Relaxed surfaces of BaY2Zr6N9 (C2/m)

Miller indices refer to the conventional cell with roughly a = 17.3 Å, b = 3.3 Å, c = 10.2 Å, beta = 124.4°. A slab's termination, or an adsorbate's site, needn't be the most stable one. Unless it was free, the lattice is the bulk crystal's, which may come from another functional.

A (100) slab with BaN3Zr2 beyond the crystal's formula (Ba3N21Y4Zr14), relaxed in r2SCAN:
42
Lattice="3.3091 0 0 0 10.189 0 0 0 30.3523" pbc="T T F"
Ba 1.655 5.359 7.477
N 0 3.249 8.068
N 0 0.23 8.173
N 0 7.399 8.206
Zr 1.655 1.857 8.258
Zr 1.655 8.823 8.32
N 1.655 1.899 10.383
Y 0 3.761 10.4
Zr 0 7.066 10.442
N 1.655 8.766 10.44
Zr 0 0.234 10.491
N 1.655 5.499 10.469
N 0 0.184 12.622
Zr 1.655 8.712 12.729
Y 1.655 2.058 12.786
Zr 1.655 5.448 12.811
N 0 7.079 12.788
N 0 3.831 12.865
N 1.655 8.474 15.047
Zr 0 7.098 15.134
Ba 0 0.382 15.176
Zr 0 3.855 15.218
N 1.655 5.476 15.176
N 1.655 2.479 15.306
Zr 1.655 5.504 17.541
N 0 7.122 17.488
Zr 1.655 2.241 17.623
N 0 3.874 17.565
Y 1.655 8.894 17.567
N 0 0.58 17.73
Zr 0 0.53 19.862
N 1.655 2.186 19.913
Zr 0 3.887 19.911
N 1.655 5.454 19.884
Y 0 7.192 19.953
N 1.655 9.054 19.969
Zr 1.655 2.13 22.032
N 0 3.554 22.147
Zr 1.655 9.096 22.094
N 0 0.534 22.18
N 0 7.704 22.284
Ba 1.655 5.594 22.876
